Relaxed structures from a DFT study of an adlayer of dmap on Ni(111)

They can include metastable forms and reference structures, such as a clean host or a free molecule. Learned potentials proposed many of the starting structures, and made any amorphous part.

A slab (C30H72N6Ni100O6, net moment 65.1 μB), relaxed in rev-vdW-DF2 with the first 50 atoms held:
214
Lattice="12.3637 0 0 -6.1818 10.7072 0 0 0 27.5" pbc="T T F"
Ni 0 0 6
Ni 2.473 0 6
Ni 4.946 0 6
Ni 7.418 0 6
Ni 9.891 0 6
Ni -1.236 2.141 6
Ni 1.236 2.141 6
Ni 3.709 2.141 6
Ni 6.182 2.141 6
Ni 8.655 2.141 6
Ni -2.473 4.283 6
Ni 0 4.283 6
Ni 2.473 4.283 6
Ni 4.946 4.283 6
Ni 7.418 4.283 6
Ni -3.709 6.424 6
Ni -1.236 6.424 6
Ni 1.236 6.424 6
Ni 3.709 6.424 6
Ni 6.182 6.424 6
Ni -4.946 8.566 6
Ni -2.473 8.566 6
Ni 0 8.566 6
Ni 2.473 8.566 6
Ni 4.946 8.566 6
Ni 0 1.428 8.019
Ni 2.473 1.428 8.019
Ni 4.946 1.428 8.019
Ni 7.418 1.428 8.019
Ni 9.891 1.428 8.019
Ni -1.236 3.569 8.019
Ni 1.236 3.569 8.019
Ni 3.709 3.569 8.019
Ni 6.182 3.569 8.019
Ni 8.655 3.569 8.019
Ni -2.473 5.71 8.019
Ni 0 5.71 8.019
Ni 2.473 5.71 8.019
Ni 4.946 5.71 8.019
Ni 7.418 5.71 8.019
Ni -3.709 7.852 8.019
Ni -1.236 7.852 8.019
Ni 1.236 7.852 8.019
Ni 3.709 7.852 8.019
Ni 6.182 7.852 8.019
Ni -4.946 9.993 8.019
Ni -2.473 9.993 8.019
Ni 0 9.993 8.019
Ni 2.473 9.993 8.019
Ni 4.946 9.993 8.019
Ni 1.223 0.72 10.038
Ni 3.701 0.713 9.999
Ni 6.185 0.706 10.028
Ni 11.146 0.709 10.025
Ni 7.418 2.84 10.048
Ni -0.001 2.875 10.019
Ni 2.472 2.859 10.036
Ni 4.942 2.868 10.028
Ni 1.24 4.995 10.025
Ni 6.164 4.98 10.038
Ni 8.677 4.99 10.035
Ni -2.464 7.134 10.034
Ni -0.018 7.143 10.018
Ni 4.944 7.131 9.98
Ni 7.423 7.148 10.037
Ni 2.47 7.166 10.012
Ni -1.25 9.291 10.04
Ni 3.693 9.286 10.009
Ni 6.197 9.278 10.005
Ni 8.648 0.748 10.055
Ni 9.886 2.869 10.053
Ni 3.704 4.962 10.097
Ni -3.699 9.248 10.067
Ni 1.239 9.304 10.074
Ni -1.231 5.003 10.153
Ni 3.711 6.426 11.945
Ni 1.237 6.457 11.933
Ni 4.922 8.547 11.916
Ni 9.905 0.019 11.956
Ni -1.197 2.114 11.973
Ni 1.226 2.107 12.005
Ni 3.645 2.171 11.99
Ni 6.168 2.176 11.988
Ni 7.41 4.315 11.962
Ni 6.175 6.421 11.969
Ni 8.621 6.414 11.992
Ni 0.006 8.594 11.981
Ni -3.719 10.684 11.957
Ni -1.256 10.651 12.025
Ni 7.447 0.062 12.124
Ni 0.035 4.299 12.119
Ni 2.47 4.315 12.128
Ni -1.27 6.425 12.145
Ni -2.493 8.544 12.12
Ni 7.395 8.537 12.141
Ni 2.475 8.622 12.118
Ni 6.16 10.659 12.095
Ni 8.711 2.202 12.163
Ni -2.415 4.276 12.21
Ni 4.956 4.329 12.284
O 4.829 1.401 13.292
O 1.278 3.79 13.656
O -1.608 7.755 13.697
O 6.437 9.37 13.651
O 9.303 3.353 13.804
O 7.631 0.737 13.902
H 3.83 6.845 13.88
H 1.631 6.673 14.027
H 7.088 3.04 14.119
H 2.267 0.477 14.185
H 10.803 1.118 14.174
H 4.715 8.38 14.198
N 2.6 8.492 14.151
H 0.609 1.084 14.335
H 0.532 8.047 14.308
N 5.271 4.104 14.423
H 7.255 4.789 14.405
H -0.21 6.009 14.422
C 3.83 7.783 14.457
H 3.448 3.107 14.624
C 1.505 7.624 14.567
C 4.997 1.645 14.693
H -0.661 2.558 14.663
C 6.694 3.887 14.688
H -0.911 4.449 14.748
H 8.383 6.731 14.701
H 3.463 10.311 14.691
C 1.359 0.443 14.811
H 6.078 1.611 14.829
H 5.443 6.145 14.796
H 0.49 9.909 14.825
H -2.874 8.801 14.909
C -5.353 9.75 14.917
C 10.877 1.898 14.957
C 9.585 2.665 15.035
C 4.474 3.008 15.004
C 1.21 4.438 14.951
H 2.038 5.163 14.999
C -2.218 7.921 14.993
C 2.622 9.678 15.005
H -1.992 10.4 15.011
C 1.385 10.534 14.977
H 8.76 1.953 15.135
C -0.122 5.135 15.073
H 3.82 5.421 15.134
H -4.54 9.04 15.135
C 4.898 5.283 15.193
H -2.573 5.8 15.21
C -3.116 6.74 15.391
H 3.855 7.539 15.54
C 4.355 0.605 15.588
H 1.561 7.438 15.661
H 5.037 10.071 15.699
H 1.563 0.844 15.806
H 1.986 2.607 15.767
H 6.837 3.693 15.769
H -0.555 9.058 15.788
H 11.137 1.419 15.913
H 3.397 0.937 15.989
H 2.816 9.319 16.039
C 5.974 9.629 16.049
H 4.46 3.138 16.106
C 1.441 3.477 16.134
H -0.32 5.432 16.111
C -1.206 8.241 16.091
H 6.746 6.899 16.172
H 5.766 8.559 16.247
C 9.539 3.545 16.317
H 8.68 4.22 16.256
H 5.153 5.136 16.261
H 5.003 0.377 16.442
C 7.495 0.444 16.39
H -1.933 4.175 16.39
H -0.575 7.387 16.356
H 6.838 1.315 16.456
H 0.471 3.102 16.518
H 8.484 0.76 16.749
N -3.619 6.897 16.764
C 7.371 6.519 16.985
H -1.75 8.572 16.986
H 7.216 5.422 17.062
H 1.553 6.045 17.134
H 0.93 10.383 17.084
N 2.249 4.053 17.219
H -3.969 9.923 17.178
N 6.319 10.329 17.292
N 9.449 2.721 17.542
H -1.751 6.298 17.587
H 7.358 2.965 17.692
H 3.03 2.172 17.759
H 4.302 10.615 17.828
H -0.849 2.424 17.851
C 1.665 5.224 17.855
C -2.793 6.449 17.88
H 7.003 6.953 17.932
C -4.787 9.922 17.91
C 2.527 3.033 18.222
C 5.227 10.185 18.243
C 8.244 2.904 18.337
H 0.668 5.023 18.314
H -3.158 5.496 18.301
C 10.628 2.788 18.388
H -4.831 8.907 18.355
H 5.031 9.117 18.503
H 1.605 2.656 18.722
H 2.339 5.572 18.653
H -2.808 7.193 18.699
H -4.539 10.634 18.714
H -1.522 3.816 18.76
H 8.109 2.039 19.009
H 3.191 3.447 18.997
H 8.264 3.818 18.97
H 11.654 0.011 19.173
H 10.484 2.14 19.266

A slab (C30H72N6Ni100O6, net moment 65 μB), relaxed in rev-vdW-DF2 with the first 50 atoms held:
214
Lattice="12.3637 0 0 -6.1818 10.7072 0 0 0 27.5" pbc="T T F"
Ni 0 0 6
Ni 2.473 0 6
Ni 4.946 0 6
Ni 7.418 0 6
Ni 9.891 0 6
Ni -1.236 2.141 6
Ni 1.236 2.141 6
Ni 3.709 2.141 6
Ni 6.182 2.141 6
Ni 8.655 2.141 6
Ni -2.473 4.283 6
Ni 0 4.283 6
Ni 2.473 4.283 6
Ni 4.946 4.283 6
Ni 7.418 4.283 6
Ni -3.709 6.424 6
Ni -1.236 6.424 6
Ni 1.236 6.424 6
Ni 3.709 6.424 6
Ni 6.182 6.424 6
Ni -4.946 8.566 6
Ni -2.473 8.566 6
Ni 0 8.566 6
Ni 2.473 8.566 6
Ni 4.946 8.566 6
Ni 0 1.428 8.019
Ni 2.473 1.428 8.019
Ni 4.946 1.428 8.019
Ni 7.418 1.428 8.019
Ni 9.891 1.428 8.019
Ni -1.236 3.569 8.019
Ni 1.236 3.569 8.019
Ni 3.709 3.569 8.019
Ni 6.182 3.569 8.019
Ni 8.655 3.569 8.019
Ni -2.473 5.71 8.019
Ni 0 5.71 8.019
Ni 2.473 5.71 8.019
Ni 4.946 5.71 8.019
Ni 7.418 5.71 8.019
Ni -3.709 7.852 8.019
Ni -1.236 7.852 8.019
Ni 1.236 7.852 8.019
Ni 3.709 7.852 8.019
Ni 6.182 7.852 8.019
Ni -4.946 9.993 8.019
Ni -2.473 9.993 8.019
Ni 0 9.993 8.019
Ni 2.473 9.993 8.019
Ni 4.946 9.993 8.019
Ni 3.702 0.711 9.99
Ni 6.192 0.702 10.026
Ni 11.15 0.699 10.047
Ni 7.412 2.849 10.024
Ni -0.007 2.867 10.025
Ni 2.449 2.873 10.024
Ni 4.936 2.865 10.005
Ni 9.887 2.853 10.027
Ni 1.23 4.999 10.035
Ni -2.472 7.129 10.019
Ni -0.005 7.145 9.998
Ni 4.951 7.142 9.988
Ni 7.424 7.136 10.022
Ni 2.475 7.171 10.02
Ni -3.705 9.268 10.017
Ni -1.251 9.279 10.045
Ni 3.705 9.284 10.03
Ni 1.212 0.711 10.055
Ni 8.639 0.726 10.076
Ni -1.239 4.965 10.101
Ni 3.696 4.968 10.087
Ni 6.167 4.973 10.061
Ni 8.666 5.002 10.068
Ni 1.255 9.301 10.082
Ni 6.207 9.3 10.092
Ni 3.6 2.188 11.927
Ni 3.714 6.444 11.94
Ni 1.236 6.485 11.948
Ni 9.924 0.011 11.975
Ni -1.195 2.115 11.985
Ni 1.206 2.106 12
Ni 6.19 2.183 11.963
Ni 8.665 2.168 12.045
Ni 7.399 4.305 12.015
Ni -1.199 6.415 11.996
Ni 6.156 6.414 11.965
Ni 0.002 8.564 11.986
Ni 4.964 8.569 11.971
Ni -1.254 10.647 12.006
Ni -3.741 10.703 11.961
Ni 2.42 4.346 12.15
Ni 8.663 6.383 12.067
Ni -2.416 8.564 12.07
Ni 7.403 8.563 12.07
Ni 7.432 0.016 12.221
Ni -2.42 4.26 12.16
Ni 0.026 4.291 12.16
Ni 4.905 4.296 12.226
Ni 2.499 8.635 12.192
Ni -6.125 10.694 12.502
O 4.828 1.478 13.175
O -3.64 7.835 13.384
O 8.894 3.337 13.627
O 1.146 4.084 13.797
H 4.469 7.482 13.84
H 2.212 6.527 13.975
O 7.121 0.339 14.054
H 10.021 0.846 14.059
H -1.249 2.219 14.249
H 6.685 2.785 14.274
H 0.836 7.596 14.343
N 2.706 8.533 14.302
H 2.821 0.378 14.375
N 4.944 3.972 14.351
H -1.374 4.401 14.445
O 6.079 10.437 14.37
H 3.037 3.064 14.485
H 6.95 4.521 14.474
H 4.718 9.136 14.495
C 4.604 1.551 14.579
H 3.636 5.581 14.619
H 5.361 5.982 14.577
C 1.879 7.372 14.601
C 4.107 8.224 14.576
C 10.266 1.695 14.719
H 0.585 5.845 14.727
H -1.646 7.085 14.732
H 6.599 8.005 14.68
H -1.868 10.166 14.706
H 1.146 1.909 14.846
C 6.311 3.682 14.77
C -3.646 7.848 14.83
H 0.229 9.285 14.842
H 8.184 1.891 14.887
C 9.05 2.574 14.86
C 4.047 2.919 14.897
C 4.626 5.265 14.941
C 3.754 0.372 14.962
H 5.585 1.443 15.045
C 0.664 4.788 14.97
H -2.891 5.875 15.062
H -3.405 8.874 15.137
C 0.928 10.11 15.1
H 7.197 6.38 15.152
H 3.039 10.383 15.234
C -0.723 4.381 15.332
C -2.559 6.893 15.327
C 7.332 7.461 15.291
C 2.325 9.557 15.289
H 4.214 7.789 15.594
H -4.654 10.044 15.582
C -5.578 10.642 15.577
H 10.619 1.282 15.669
H 1.937 7.114 15.674
C 0.965 1.397 15.803
H -0.736 3.384 15.77
H 6.344 3.534 15.866
H 8.374 4.325 15.938
H 2.598 4.907 15.923
H 3.516 0.359 16.035
H 4.007 3.029 16.002
H -1.103 5.109 16.06
H 4.683 5.22 16.051
C 8.942 3.417 16.167
C 1.586 4.63 16.202
H 0.152 1.918 16.321
H 7.174 7.723 16.345
H 2.431 9.082 16.289
H 1.858 1.508 16.431
H -0.481 8.097 16.394
H 5.297 9.307 16.413
C 6.661 -0.001 16.45
H 5.573 0.058 16.542
H 1.623 3.571 16.512
H 9.918 3.747 16.548
H 7.078 1.006 16.595
N -2.186 6.939 16.734
C 5.955 10.098 16.78
C -1.31 8.025 17.107
H 11.482 0.198 17.183
H 9.389 0.929 17.221
N 8.235 2.699 17.244
H -1.827 9.008 17.162
H 0.829 10.067 17.277
N 1.21 5.481 17.351
H 8.437 5.97 17.39
H 3.049 6.527 17.384
C -3.225 6.738 17.727
H 6.999 4.33 17.758
H -0.594 4.48 17.84
C 9.086 1.726 17.911
H -3.804 7.66 17.948
N 6.74 9.51 17.869
H 2.119 0.217 17.986
C 2.396 5.952 18.058
H -0.879 7.823 18.102
C 7.651 3.586 18.239
H 5.346 7.969 18.191
H 10.008 2.19 18.335
C 0.338 4.809 18.31
H 3 5.119 18.492
C -4.838 10.476 18.621
H 8.53 1.253 18.735
H -2.761 6.394 18.668
H 0.832 3.919 18.768
H 8.412 4.13 18.842
C 5.868 8.757 18.758
H 7.035 2.991 18.933
H 2.095 6.614 18.885
H 0.721 0.592 19.042
H 0.079 5.509 19.119
H 5.094 9.395 19.247
H 6.463 8.278 19.549
H -4.333 9.965 19.454

A slab (Ni100, net moment 64.6 μB), relaxed in rev-vdW-DF2 with the first 50 atoms held:
100
Lattice="12.3637 0 0 -6.1818 10.7072 0 0 0 27.5" pbc="T T F"
Ni 0 0 6
Ni 2.473 0 6
Ni 4.946 0 6
Ni 7.418 0 6
Ni 9.891 0 6
Ni -1.236 2.141 6
Ni 1.236 2.141 6
Ni 3.709 2.141 6
Ni 6.182 2.141 6
Ni 8.655 2.141 6
Ni -2.473 4.283 6
Ni 0 4.283 6
Ni 2.473 4.283 6
Ni 4.946 4.283 6
Ni 7.418 4.283 6
Ni -3.709 6.424 6
Ni -1.236 6.424 6
Ni 1.236 6.424 6
Ni 3.709 6.424 6
Ni 6.182 6.424 6
Ni -4.946 8.566 6
Ni -2.473 8.566 6
Ni 0 8.566 6
Ni 2.473 8.566 6
Ni 4.946 8.566 6
Ni 0 1.428 8.019
Ni 2.473 1.428 8.019
Ni 4.946 1.428 8.019
Ni 7.418 1.428 8.019
Ni 9.891 1.428 8.019
Ni -1.236 3.569 8.019
Ni 1.236 3.569 8.019
Ni 3.709 3.569 8.019
Ni 6.182 3.569 8.019
Ni 8.655 3.569 8.019
Ni -2.473 5.71 8.019
Ni 0 5.71 8.019
Ni 2.473 5.71 8.019
Ni 4.946 5.71 8.019
Ni 7.418 5.71 8.019
Ni -3.709 7.852 8.019
Ni -1.236 7.852 8.019
Ni 1.236 7.852 8.019
Ni 3.709 7.852 8.019
Ni 6.182 7.852 8.019
Ni -4.946 9.993 8.019
Ni -2.473 9.993 8.019
Ni 0 9.993 8.019
Ni 2.473 9.993 8.019
Ni 4.946 9.993 8.019
Ni 1.238 0.713 10.035
Ni 3.71 0.713 10.035
Ni 6.183 0.713 10.035
Ni 8.656 0.713 10.035
Ni 11.129 0.713 10.035
Ni 0.001 2.854 10.035
Ni 2.474 2.854 10.035
Ni 4.947 2.854 10.035
Ni 7.42 2.854 10.035
Ni 9.892 2.854 10.035
Ni -1.235 4.996 10.035
Ni 1.238 4.996 10.035
Ni 3.711 4.996 10.035
Ni 6.183 4.996 10.035
Ni 8.656 4.996 10.035
Ni -2.471 7.137 10.035
Ni 0.001 7.137 10.035
Ni 2.474 7.137 10.035
Ni 4.947 7.137 10.035
Ni 7.42 7.137 10.035
Ni -3.708 9.279 10.035
Ni -1.235 9.279 10.035
Ni 1.238 9.279 10.035
Ni 3.71 9.279 10.035
Ni 6.183 9.279 10.035
Ni 2.47 0.001 12.033
Ni 4.943 0.001 12.033
Ni 7.416 0.001 12.033
Ni 9.889 0.001 12.033
Ni 12.361 0.001 12.033
Ni 1.234 2.143 12.033
Ni 3.707 2.143 12.033
Ni 6.18 2.143 12.033
Ni 8.652 2.143 12.033
Ni 11.125 2.143 12.033
Ni -0.002 4.284 12.033
Ni 2.47 4.284 12.033
Ni 4.943 4.284 12.033
Ni 7.416 4.284 12.033
Ni 9.889 4.284 12.033
Ni -1.239 6.426 12.033
Ni 1.234 6.426 12.033
Ni 3.707 6.426 12.033
Ni 6.179 6.426 12.033
Ni 8.652 6.426 12.033
Ni -2.475 8.567 12.033
Ni -0.002 8.567 12.033
Ni 2.47 8.567 12.033
Ni 4.943 8.567 12.033
Ni 7.416 8.567 12.033
